Relaxed structures from a DFT study of interstitial H in amorphous In-Ga-Zn oxide (In:Ga:Zn = 4:1:1)

They can include metastable forms and reference structures, such as a clean host or a free molecule. Learned potentials proposed many of the starting structures, and made any amorphous part.

A periodic cell (Ga12HIn48O102Zn12, charge +1), relaxed in r2SCAN:
175
Lattice="13.1748 0 0 0 13.1748 0 0 0 13.1748" pbc="T T T"
In 1.133 4.057 0.128
O 1.884 10.613 0.121
In 8.992 4.848 0.206
O 10.289 3.118 0.486
Ga 11.333 10.072 0.511
In 4.561 4.726 0.604
Ga 1.388 6.887 0.565
O 12.618 8.668 0.622
In 5.527 12.414 0.639
O 1.989 2.103 0.703
O 9.557 9.927 0.748
Zn 9.7 1.219 0.894
O 2.523 5.368 1.025
O 9.956 6.72 1.042
Ga 6.863 2.355 1.066
Zn 0.682 11.911 1.063
O 3.896 8.47 1.285
Ga 3.013 10.065 1.548
O 7.427 8.298 1.584
H 4.449 1.477 1.664
O 5.62 3.449 1.889
O 12.263 10.899 1.877
O 4.388 11.189 2.002
O 5.086 0.893 2.107
In 11.55 2.83 2.107
O 8.306 1.916 2.154
O 8.201 4.981 2.224
O 1.347 7.559 2.231
O 7.138 11.999 2.218
O 11.069 0.861 2.341
O 4.853 6.074 2.282
O 0.177 3.701 2.449
Ga 0.197 9.079 2.388
In 8.368 10.293 2.462
In 5.536 8.131 2.572
In 1.424 1.915 2.738
O 0.732 13.093 2.711
In 8.766 6.984 2.76
O 1.611 10.298 2.769
In 2.899 6.491 3.147
In 6.314 4.841 3.285
In 11.691 12.33 3.304
In 8.15 0.307 3.388
O 3.269 2.467 3.412
Zn 9.212 4.078 3.651
O 9.294 8.795 3.735
O 6.436 9.748 3.657
O 9.601 11.909 3.669
Ga 4.589 1.227 3.94
O 12.595 8.537 3.949
In 5.388 11.516 3.857
O 10.894 3.287 4.125
O 6.829 6.925 4.095
O 4.057 7.899 4.343
In 1.646 11.945 4.261
O 9.787 6.003 4.362
O 3.682 12.776 4.378
O 6.311 0.203 4.49
O 1.862 5.36 4.556
In 12.899 4.215 4.703
O 0.857 2.451 4.786
O 7.62 4.011 4.783
O 4.808 4.81 4.907
In 11.128 7.429 4.983
O 12.725 11.461 4.97
In 7.624 8.742 5.09
In 3.044 3.575 5.168
O 8.805 0.947 5.442
O 4.833 2.186 5.537
O 2.193 10.356 5.572
Zn 9.316 12.114 5.616
In 5.289 6.642 5.721
In 0.292 9.441 5.659
Zn 8.614 5.605 5.948
O 12.387 5.856 5.864
O 1.578 0.036 6.035
Zn 6.099 3.749 5.998
O 8.122 10.599 5.976
In 3.777 9.165 6.139
O 4.93 11.054 6.098
In 10.226 2.38 6.167
In 6.763 1 6.405
Ga 0.536 1.555 6.37
O 11.479 8.859 6.431
O 8.814 7.673 6.526
O 12.021 0.725 6.607
O 5.962 8.542 6.563
In 3.533 12.639 6.624
O 12.136 3.198 6.703
In 1.6 6.058 6.722
O 1.937 3.989 6.855
O 6.801 5.69 7.002
O 3.657 6.98 7.04
O 0.895 7.943 6.993
In 12.404 11.952 7.138
O 9.507 4.237 7.171
O 10.339 11.634 7.182
In 9.669 9.57 7.307
In 6.547 10.787 7.461
O 6.603 2.765 7.626
O 5.034 0.505 7.676
In 11.715 4.914 7.827
O 0.326 10.364 7.842
O 7.471 12.757 7.838
In 7.28 7.635 8.082
O 9.848 1.335 8.192
O 0.894 1.653 8.262
O 3.367 9.32 8.293
Zn 4.74 2.322 8.438
In 12.447 8.264 8.384
O 2.658 12.11 8.427
In 7.711 4.351 8.524
O 0.599 5.561 8.64
O 7.902 9.596 8.559
Zn 9.282 12.5 8.575
In 11.919 1.59 8.723
Ga 1.978 10.411 8.743
O 11.108 6.603 8.78
Ga 3.956 7.643 8.81
In 1.369 3.599 8.987
O 10.825 9.411 9.011
O 3.403 3.375 9.133
Ga 6.117 0.002 9.279
O 8.133 6.264 9.419
O 5.751 11.381 9.387
O 5.688 7.786 9.545
O 12.473 12.843 9.486
O 12.206 3.494 9.559
In 1.387 13.114 9.665
Ga 9.142 1.766 9.836
O 3.135 6.483 9.894
O 5.98 4.471 10.059
O 5.217 1.378 10.207
O 8.5 3.391 10.22
O 0.24 8.24 10.233
O 7.693 0.728 10.325
O 9.586 11.89 10.42
In 9.899 6.522 10.453
O 1.648 10.929 10.53
In 1.154 6.436 10.606
In 3.874 4.635 10.688
In 9.928 9.834 10.741
O 10.711 1.481 10.807
In 6.2 9.968 10.84
In 6.487 6.323 10.926
O 1.932 1.333 11.045
O 1.731 4.482 11.207
In 6.553 2.689 11.253
O 8.008 9.062 11.264
In 11.422 12.676 11.464
In 11.345 3.342 11.551
O 4.332 9.577 11.58
Zn 3.834 1.363 11.697
O 10.486 8.029 11.779
In 0.604 9.546 11.837
Zn 3.24 11.171 11.802
O 10.59 5.19 11.868
O 11.763 10.574 11.936
In 8.131 12.663 11.995
O 4.472 3.221 12.224
O 4.787 6.172 12.222
O 8.052 6.346 12.205
O 1.946 7.804 12.271
O 6.685 11.321 12.417
Zn 3.931 7.955 12.492
O 3.913 12.802 12.514
Ga 0.936 1.282 12.591
O 12.859 2.667 12.74
O 13.168 12.923 12.691
O 7.383 3.582 12.928
O 6.729 0.957 13.003
O 0.022 5.897 12.982
O 9.903 12.903 12.98
Zn 11.544 6.883 13.115
In 8.648 8.169 13.052

A periodic cell (Ga12HIn48O102Zn12, charge +1), relaxed in HSE06:
175
Lattice="13.1748 0 0 0 13.1748 0 0 0 13.1748" pbc="T T T"
In 1.161 4.058 0.048
O 1.879 10.613 0.112
In 8.998 4.864 0.201
O 10.312 3.145 0.528
Ga 11.337 10.078 0.522
In 4.552 4.744 0.596
Ga 1.382 6.862 0.561
O 12.616 8.672 0.637
In 5.529 12.445 0.631
O 1.933 2.126 0.733
O 9.562 9.917 0.743
Zn 9.742 1.222 0.908
O 2.517 5.346 0.999
O 9.942 6.734 1.026
Ga 6.887 2.361 1.059
Zn 0.669 11.908 1.08
O 3.917 8.5 1.275
Ga 3.024 10.083 1.529
O 7.413 8.311 1.557
H 4.489 1.527 1.698
O 5.646 3.482 1.853
O 12.255 10.899 1.895
O 4.383 11.226 1.974
O 5.111 0.923 2.126
O 8.31 1.886 2.15
In 11.513 2.845 2.161
O 8.202 5.026 2.214
O 1.378 7.56 2.215
O 7.14 11.996 2.226
O 11.129 0.86 2.338
O 4.832 6.081 2.273
Ga 0.215 9.064 2.388
In 8.338 10.292 2.422
O 0.126 3.652 2.6
In 5.536 8.126 2.56
In 8.771 7.026 2.747
O 1.616 10.299 2.743
O 0.757 13.085 2.745
In 1.4 1.912 2.769
In 2.903 6.507 3.16
In 6.315 4.867 3.263
In 11.693 12.325 3.32
In 8.135 0.307 3.4
O 3.247 2.434 3.44
Zn 9.204 4.145 3.648
O 6.396 9.744 3.645
O 9.229 8.845 3.696
O 9.609 11.962 3.692
In 5.395 11.517 3.822
Ga 4.577 1.202 3.952
O 12.627 8.509 3.954
O 6.825 6.935 4.075
O 10.828 3.278 4.164
O 9.803 6.058 4.349
O 4.066 7.898 4.334
In 1.674 11.907 4.255
O 3.712 12.735 4.376
O 6.318 0.17 4.5
O 1.915 5.377 4.569
O 7.62 4.067 4.77
In 12.83 4.095 4.772
O 0.884 2.422 4.876
O 4.822 4.811 4.885
In 11.225 7.359 4.999
O 12.732 11.447 4.978
In 7.602 8.76 5.072
In 3.056 3.595 5.152
O 8.762 0.98 5.463
O 4.864 2.178 5.519
O 2.19 10.295 5.536
Zn 9.286 12.128 5.631
In 5.281 6.641 5.703
In 0.289 9.431 5.665
Zn 8.586 5.656 5.943
O 12.413 5.781 5.871
Zn 6.11 3.758 5.974
O 8.111 10.593 5.975
O 1.67 13.146 6.013
In 3.792 9.161 6.129
O 4.933 11.037 6.13
In 10.084 2.458 6.208
In 6.726 0.997 6.403
Ga 0.623 1.426 6.389
O 11.46 8.829 6.415
O 8.767 7.68 6.513
O 5.949 8.532 6.543
O 12.112 0.665 6.66
O 12.004 3.169 6.749
In 1.609 6.059 6.69
In 3.573 12.599 6.651
O 2.019 4.023 6.867
O 6.76 5.707 7.008
O 3.649 6.999 7.015
O 0.83 7.905 6.981
In 12.362 11.893 7.148
O 9.429 4.278 7.18
O 10.314 11.617 7.191
In 9.652 9.548 7.284
In 6.558 10.789 7.467
O 6.588 2.776 7.606
O 5.03 0.504 7.693
O 0.317 10.347 7.843
O 7.465 12.757 7.815
In 11.739 4.898 7.867
In 7.258 7.64 8.071
O 9.859 1.34 8.192
O 0.935 1.658 8.257
O 3.336 9.309 8.278
In 12.427 8.254 8.387
O 2.632 12.11 8.434
Zn 4.761 2.332 8.451
In 7.664 4.374 8.517
O 7.898 9.585 8.534
O 0.61 5.542 8.623
Zn 9.268 12.497 8.593
In 11.933 1.599 8.673
Ga 1.968 10.411 8.748
O 11.119 6.578 8.791
Ga 3.964 7.647 8.783
In 1.405 3.606 8.944
O 10.798 9.38 8.991
O 3.404 3.337 9.19
Ga 6.149 0.006 9.28
O 8.123 6.278 9.415
O 5.787 11.387 9.4
O 5.682 7.773 9.527
O 12.48 12.887 9.527
O 12.222 3.474 9.554
In 1.38 13.124 9.672
Ga 9.142 1.768 9.831
O 3.147 6.482 9.862
O 5.967 4.502 10.064
O 5.273 1.396 10.211
O 8.427 3.363 10.18
O 0.229 8.234 10.231
O 7.735 0.667 10.297
In 9.886 6.516 10.441
O 9.617 11.873 10.43
O 1.641 10.913 10.531
In 1.183 6.458 10.555
In 3.878 4.651 10.686
In 9.951 9.83 10.737
O 10.686 1.501 10.822
In 6.48 6.346 10.919
In 6.216 10.012 10.88
O 1.941 1.29 11.079
O 1.74 4.527 11.187
In 6.551 2.732 11.255
O 8.019 9.099 11.266
In 11.354 3.341 11.537
In 11.423 12.687 11.469
O 4.356 9.588 11.584
Zn 3.855 1.363 11.671
O 10.548 5.159 11.831
O 10.476 8.014 11.757
In 0.605 9.541 11.835
Zn 3.236 11.173 11.799
O 11.775 10.568 11.946
In 8.146 12.68 11.999
O 4.474 3.244 12.22
O 4.786 6.18 12.215
O 8.029 6.357 12.206
O 1.929 7.787 12.266
O 6.712 11.347 12.442
Zn 3.922 7.968 12.493
O 3.945 12.801 12.488
Ga 0.923 1.279 12.608
O 12.881 2.693 12.69
O 13.143 12.936 12.723
O 7.437 3.561 12.916
O 6.731 0.968 12.999
O 13.172 5.871 13.041
In 8.643 8.174 13.035
O 9.908 12.917 12.972
Zn 11.544 6.898 13.121

A periodic cell (Ga12HIn48O102Zn12, charge -1), relaxed in r2SCAN:
175
Lattice="13.1748 0 0 0 13.1748 0 0 0 13.1748" pbc="T T T"
O 1.962 10.688 0.117
H 4.298 0.37 0.232
In 1.182 4.12 0.166
In 8.824 4.912 0.227
O 10.043 3.125 0.314
O 1.903 2.077 0.455
In 4.74 4.726 0.623
Ga 1.374 6.921 0.552
O 12.704 8.718 0.623
Ga 11.404 10.097 0.561
O 9.658 9.871 0.827
In 5.694 12.527 0.858
Zn 9.656 1.183 0.978
O 2.594 5.459 1.025
Zn 0.718 12.01 0.978
O 9.948 6.69 1.087
Ga 6.805 2.342 1.323
O 3.972 8.539 1.301
Ga 3.088 10.144 1.545
In 11.655 2.923 1.682
O 7.526 8.324 1.733
O 7.524 11.964 1.849
O 12.34 10.978 1.887
O 5.521 3.436 2.103
O 4.466 11.249 2.097
O 11.264 0.932 2.17
O 0.327 3.736 2.245
O 1.391 7.635 2.203
O 8.412 2.025 2.338
O 8.162 4.996 2.277
O 4.94 6.13 2.279
Ga 0.268 9.158 2.404
O 5.907 0.853 2.491
In 1.434 1.934 2.59
In 5.608 8.174 2.613
In 8.505 10.277 2.554
O 0.838 13.121 2.648
O 1.71 10.329 2.795
In 8.839 6.918 2.861
In 2.961 6.57 3.064
In 11.702 12.447 3.325
In 7.978 0.241 3.352
O 3.269 2.444 3.352
In 6.328 4.88 3.369
O 10.974 3.588 3.524
Zn 9.087 3.69 3.502
Ga 4.655 1.309 3.746
O 6.503 9.796 3.7
O 9.641 11.974 3.713
O 9.363 8.765 3.84
O 12.627 8.586 3.944
In 5.282 11.423 4.087
O 6.834 6.924 4.185
In 1.675 11.987 4.247
O 4.096 7.923 4.351
O 3.761 12.883 4.389
In 12.718 4.274 4.459
O 1.908 5.454 4.472
O 9.847 6.025 4.486
O 0.871 2.616 4.656
O 7.691 4.046 4.826
O 6.756 12.656 4.848
O 12.766 11.485 4.934
In 2.953 3.662 5.001
O 4.832 4.751 4.975
In 11.16 7.477 4.995
In 7.639 8.705 5.147
O 5.273 2.029 5.313
O 8.772 0.991 5.51
O 2.176 10.393 5.603
Zn 9.205 12.114 5.642
In 0.255 9.512 5.669
O 12.515 5.879 5.784
In 5.284 6.614 5.777
O 1.56 0.169 5.908
Zn 6.17 3.692 6.03
Zn 8.652 5.512 5.969
O 11.869 0.673 6.145
Ga 0.32 1.618 6.127
O 8.158 10.505 6.099
In 3.706 9.125 6.181
O 4.793 11.029 6.216
O 12.002 3.248 6.343
In 6.743 0.91 6.414
In 10.195 2.191 6.409
O 11.45 8.891 6.46
In 1.533 6.045 6.63
O 8.777 7.654 6.633
O 5.94 8.539 6.603
In 3.452 12.732 6.675
O 2.283 4.088 6.864
O 3.629 7.01 7.028
O 0.912 7.962 6.988
O 6.796 5.662 7.089
In 12.364 12.085 7.146
O 10.32 11.597 7.23
O 9.467 4.158 7.275
In 9.622 9.542 7.392
In 6.503 10.77 7.476
O 4.991 0.528 7.737
O 6.628 2.745 7.697
In 11.695 4.792 7.718
O 0.183 10.343 7.805
O 0.656 1.82 7.94
O 7.455 12.722 7.912
In 7.248 7.605 8.136
O 10.03 1.235 8.345
In 12.438 8.268 8.338
O 3.294 9.297 8.333
O 2.406 12.121 8.351
O 11.18 6.553 8.541
Zn 4.883 2.33 8.6
In 7.727 4.332 8.638
O 0.591 5.362 8.583
Ga 1.863 10.383 8.648
Zn 9.277 12.475 8.619
O 7.791 9.587 8.688
In 1.52 3.491 8.82
Ga 3.906 7.617 8.819
O 10.596 9.012 9.149
In 12.122 1.606 9.158
O 3.42 3.146 9.367
O 5.627 11.377 9.359
O 12.491 12.716 9.371
Ga 6.138 13.144 9.361
O 11.725 3.605 9.519
O 8.169 6.288 9.55
O 5.632 7.747 9.579
O 3.078 6.383 9.815
Ga 9.187 1.694 9.917
In 1.409 12.969 9.95
O 5.994 4.435 10.133
In 10.1 6.724 10.244
O 0.04 8.059 10.284
O 7.779 0.605 10.354
O 5.322 1.335 10.366
O 8.497 3.3 10.368
O 1.524 10.704 10.461
O 9.638 11.862 10.454
O 0.762 1.73 10.551
In 1.108 6.336 10.551
In 3.85 4.604 10.769
In 9.912 9.854 10.846
In 6.178 10.014 10.815
O 10.744 1.441 10.944
In 6.46 6.316 10.969
O 1.741 4.499 11.293
In 6.601 2.663 11.433
O 2.848 13.02 11.423
In 11.101 3.463 11.55
O 7.979 9.282 11.486
In 11.395 12.633 11.515
O 4.323 9.61 11.612
Zn 3.178 11.144 11.668
O 10.424 5.36 11.817
O 10.429 8.041 11.837
In 0.573 9.436 11.845
Zn 3.938 1.306 11.972
O 11.787 10.553 11.954
In 8.137 12.612 12.105
O 4.707 6.163 12.204
O 1.954 7.797 12.233
O 6.387 11.615 12.236
O 4.431 3.196 12.3
Ga 0.687 1.477 12.373
O 7.717 6.45 12.514
Zn 3.927 7.971 12.526
O 13.159 12.994 12.609
O 12.651 2.878 12.842
O 13.169 5.931 13.007
O 7.016 1.109 13.083
O 7.046 3.771 13.15
Zn 11.471 6.808 13.086
In 8.647 8.176 13.141
O 9.914 12.848 13.053

A periodic cell (Ga12HIn48O102Zn12, charge -1), relaxed in HSE06:
175
Lattice="13.1748 0 0 0 13.1748 0 0 0 13.1748" pbc="T T T"
O 1.972 10.68 0.125
H 4.298 0.339 0.237
In 1.171 4.119 0.199
In 8.818 4.919 0.228
O 10.055 3.13 0.339
O 1.89 2.08 0.471
In 4.699 4.737 0.63
Ga 1.352 6.913 0.559
O 12.709 8.727 0.624
Ga 11.405 10.091 0.56
O 9.663 9.854 0.825
In 5.7 12.529 0.874
Zn 9.668 1.188 0.987
O 2.587 5.462 1.043
Zn 0.726 12.002 0.996
O 9.918 6.706 1.072
Ga 6.791 2.344 1.313
O 3.984 8.552 1.316
Ga 3.1 10.155 1.555
In 11.663 2.907 1.69
O 7.519 8.323 1.706
O 12.333 10.972 1.891
O 7.518 11.962 1.872
O 5.52 3.463 2.082
O 4.482 11.249 2.104
O 11.271 0.926 2.191
O 1.414 7.675 2.187
O 8.392 2.009 2.335
O 0.322 3.694 2.267
O 8.16 5.019 2.267
O 4.943 6.149 2.266
Ga 0.279 9.177 2.403
O 5.896 0.866 2.483
In 8.497 10.271 2.535
In 1.435 1.926 2.604
In 5.627 8.182 2.608
O 0.859 13.123 2.667
O 1.711 10.358 2.788
In 8.845 6.932 2.856
In 2.986 6.64 3.042
In 7.974 0.237 3.347
In 6.33 4.902 3.347
In 11.694 12.427 3.324
O 3.259 2.417 3.382
O 10.941 3.584 3.498
Zn 9.054 3.672 3.472
O 6.509 9.795 3.693
O 9.64 11.99 3.715
Ga 4.657 1.289 3.764
O 9.335 8.78 3.815
O 12.65 8.609 3.95
In 5.308 11.417 4.092
O 6.835 6.934 4.169
O 4.122 7.954 4.341
In 1.684 11.987 4.26
O 3.791 12.857 4.398
In 12.622 4.208 4.506
O 1.973 5.53 4.451
O 9.872 6.063 4.473
O 0.848 2.634 4.691
O 7.692 4.083 4.806
O 6.773 12.659 4.842
In 2.951 3.731 4.931
O 4.849 4.76 4.948
O 12.772 11.514 4.94
In 11.216 7.464 4.977
In 7.637 8.7 5.138
O 5.322 2.018 5.298
O 8.773 1.007 5.538
O 2.175 10.378 5.595
Zn 9.171 12.112 5.643
In 0.242 9.542 5.686
O 12.538 5.861 5.752
In 5.278 6.617 5.76
O 1.637 0.192 5.888
Zn 6.181 3.697 6.004
Zn 8.659 5.526 5.958
Ga 0.367 1.566 6.134
O 8.147 10.487 6.095
O 11.905 0.677 6.225
In 3.719 9.134 6.174
O 4.81 11.024 6.229
In 6.745 0.908 6.413
O 11.928 3.273 6.372
O 11.438 8.872 6.445
In 10.177 2.177 6.472
In 1.512 6.081 6.559
O 8.756 7.643 6.623
O 5.937 8.531 6.59
In 3.477 12.71 6.692
O 2.34 4.161 6.802
O 3.618 7.035 6.99
O 0.863 7.961 6.984
O 6.767 5.665 7.08
O 10.284 11.592 7.234
In 12.305 12.074 7.206
O 9.434 4.166 7.293
In 9.614 9.525 7.371
In 6.518 10.75 7.487
O 4.993 0.525 7.744
O 6.614 2.751 7.683
In 11.668 4.787 7.766
O 0.175 10.354 7.796
O 0.662 1.868 7.935
O 7.449 12.708 7.886
In 7.234 7.591 8.12
In 12.416 8.263 8.343
O 3.269 9.284 8.322
O 10.049 1.226 8.379
O 2.393 12.12 8.35
Zn 4.894 2.329 8.617
In 7.697 4.328 8.622
O 0.584 5.344 8.554
O 11.173 6.546 8.598
Ga 1.852 10.383 8.645
In 1.594 3.535 8.671
O 7.804 9.556 8.662
Zn 9.262 12.47 8.65
Ga 3.905 7.603 8.786
O 10.633 9.085 9.11
In 12.158 1.622 9.19
Ga 6.16 13.142 9.346
O 3.411 3.145 9.375
O 5.675 11.37 9.377
O 12.501 12.731 9.371
O 11.669 3.592 9.542
O 8.146 6.269 9.53
O 5.621 7.711 9.55
O 3.086 6.356 9.776
Ga 9.197 1.699 9.933
In 1.415 12.955 9.964
O 5.965 4.438 10.136
O 7.82 0.545 10.312
O 8.44 3.276 10.346
In 10.047 6.65 10.274
O 0.072 8.049 10.265
O 5.367 1.339 10.364
In 1.134 6.334 10.503
O 1.515 10.692 10.46
O 9.664 11.839 10.478
O 0.748 1.686 10.576
In 3.829 4.597 10.786
In 9.924 9.833 10.826
In 6.185 10.044 10.866
O 10.742 1.437 10.967
In 6.435 6.311 10.953
In 6.586 2.703 11.439
O 1.75 4.563 11.36
O 2.864 13.008 11.41
O 7.988 9.297 11.478
In 11.389 12.625 11.537
In 11.117 3.441 11.583
O 4.341 9.606 11.625
Zn 3.164 11.127 11.676
O 10.415 5.322 11.833
O 10.417 8.014 11.799
In 0.568 9.42 11.838
Zn 3.969 1.286 11.958
O 11.792 10.54 11.958
In 8.139 12.635 12.098
O 4.705 6.16 12.209
O 1.934 7.783 12.239
O 4.438 3.2 12.303
O 6.418 11.613 12.278
Ga 0.682 1.465 12.393
O 7.755 6.449 12.44
Zn 3.91 7.972 12.542
O 13.141 12.989 12.637
O 12.657 2.872 12.858
O 7.005 1.12 13.066
O 13.131 5.904 13.121
Zn 11.454 6.804 13.092
In 8.638 8.176 13.122
O 9.899 12.854 13.055
O 7.071 3.768 13.151

A periodic cell (Ga12In48O102Zn12), relaxed in r2SCAN:
174
Lattice="13.1748 0 0 0 13.1748 0 0 0 13.1748" pbc="T T T"
O 1.963 10.736 0.074
In 1.125 4.132 0.163
In 8.797 4.896 0.205
O 10.027 3.119 0.317
O 1.851 2.107 0.501
Ga 1.353 6.946 0.548
In 4.621 4.744 0.597
O 12.741 8.725 0.617
Ga 11.412 10.074 0.552
O 9.666 9.853 0.814
Zn 9.612 1.184 0.94
In 5.815 12.441 0.868
O 2.542 5.448 1.024
Zn 0.693 12.016 0.978
O 9.925 6.676 1.068
O 4.013 8.623 1.241
Ga 6.699 2.295 1.262
Ga 3.081 10.185 1.492
In 11.603 2.904 1.712
O 7.521 8.335 1.724
O 12.334 10.971 1.881
O 7.595 11.971 1.873
O 5.47 3.465 2.026
O 4.417 11.373 2.005
O 11.198 0.905 2.14
O 8.133 4.993 2.246
O 1.426 7.653 2.201
O 5.741 0.837 2.344
O 8.318 1.995 2.276
O 0.245 3.762 2.285
O 4.882 6.15 2.252
Ga 0.28 9.166 2.407
In 8.538 10.262 2.55
In 1.385 1.963 2.619
In 5.59 8.173 2.586
O 0.775 13.142 2.657
In 8.824 6.912 2.843
O 1.718 10.36 2.76
In 2.928 6.54 3.112
O 3.228 2.468 3.346
In 6.288 4.889 3.31
In 11.704 12.448 3.317
In 8.048 0.241 3.365
Zn 9.035 3.673 3.459
O 10.911 3.475 3.598
Ga 4.591 1.291 3.694
O 6.456 9.819 3.663
O 9.661 11.959 3.734
O 9.354 8.757 3.833
O 12.636 8.573 3.937
O 6.815 6.937 4.146
In 5.237 11.44 4.052
In 1.638 11.989 4.239
O 4.075 7.932 4.333
O 3.703 12.877 4.363
In 12.669 4.266 4.466
O 1.898 5.431 4.534
O 9.85 6.016 4.452
O 0.87 2.636 4.696
O 6.681 12.728 4.749
O 7.653 4.058 4.778
O 4.803 4.78 4.924
O 12.749 11.464 4.928
In 2.953 3.631 5.048
In 11.152 7.471 4.991
In 7.614 8.723 5.114
O 5.228 2.052 5.238
O 8.755 0.987 5.471
O 2.156 10.4 5.597
In 5.273 6.628 5.746
In 0.249 9.494 5.673
Zn 9.24 12.117 5.657
O 12.49 5.867 5.791
O 1.509 0.15 5.92
Zn 8.638 5.51 5.923
Zn 6.133 3.713 5.962
O 11.843 0.663 6.123
Ga 0.289 1.62 6.14
O 8.144 10.525 6.065
In 3.694 9.134 6.155
O 4.772 11.047 6.183
In 6.699 0.934 6.342
In 10.181 2.2 6.363
O 12.001 3.232 6.359
O 11.439 8.891 6.453
O 8.763 7.671 6.6
O 5.928 8.558 6.572
In 1.56 6.023 6.671
In 3.405 12.72 6.67
O 2.428 4.077 6.969
O 6.788 5.686 7.047
O 3.63 7.029 7.013
O 0.899 7.942 6.995
In 12.365 12.081 7.125
O 9.445 4.159 7.237
O 10.316 11.591 7.242
In 9.603 9.545 7.375
In 6.484 10.776 7.43
O 6.566 2.781 7.626
O 4.955 0.555 7.666
In 11.684 4.787 7.713
O 0.177 10.346 7.807
O 7.44 12.743 7.827
O 0.639 1.82 7.95
In 7.234 7.611 8.102
O 10.015 1.249 8.312
In 12.419 8.272 8.332
O 3.291 9.326 8.31
O 2.39 12.151 8.381
Zn 4.833 2.384 8.5
In 7.693 4.348 8.581
O 0.59 5.34 8.574
O 11.192 6.54 8.554
Ga 1.858 10.403 8.64
Zn 9.251 12.493 8.603
O 7.751 9.598 8.666
Ga 3.896 7.649 8.798
In 1.494 3.468 8.875
In 12.094 1.599 9.144
O 10.554 8.981 9.138
O 5.626 11.404 9.319
Ga 6.143 13.163 9.255
O 12.459 12.716 9.39
O 11.735 3.602 9.523
O 8.143 6.293 9.524
O 3.356 2.943 9.555
O 5.621 7.771 9.563
O 3.039 6.401 9.758
Ga 9.165 1.723 9.877
In 1.36 12.931 10.01
O 5.928 4.478 10.062
O 5.372 1.384 10.221
In 10.071 6.726 10.225
O 7.781 0.584 10.277
O 8.424 3.306 10.308
O 0.042 8.094 10.273
O 9.614 11.844 10.431
In 1.074 6.355 10.541
O 1.534 10.733 10.463
O 0.777 1.724 10.579
In 3.827 4.685 10.724
In 6.173 9.981 10.726
In 9.916 9.846 10.844
O 10.706 1.452 10.924
In 6.448 6.329 10.946
Zn 3.677 1.632 11.269
O 1.718 4.516 11.271
In 6.539 2.692 11.381
In 11.094 3.459 11.547
O 7.968 9.287 11.468
O 4.304 9.622 11.522
In 11.355 12.637 11.506
O 2.892 13.096 11.454
Zn 3.217 11.19 11.64
O 10.387 5.347 11.796
O 10.415 8.028 11.829
In 0.584 9.458 11.842
O 11.777 10.556 11.948
In 8.085 12.599 12.006
O 4.402 3.234 12.212
O 4.68 6.189 12.182
O 1.951 7.804 12.224
O 6.345 11.565 12.224
Ga 0.664 1.478 12.408
O 7.68 6.439 12.511
Zn 3.923 8.014 12.497
O 13.145 12.983 12.583
O 12.621 2.875 12.855
O 6.781 1.016 13.026
O 13.153 5.949 12.991
O 9.832 12.865 13
O 7.088 3.677 13.102
Zn 11.437 6.778 13.06
In 8.626 8.169 13.124
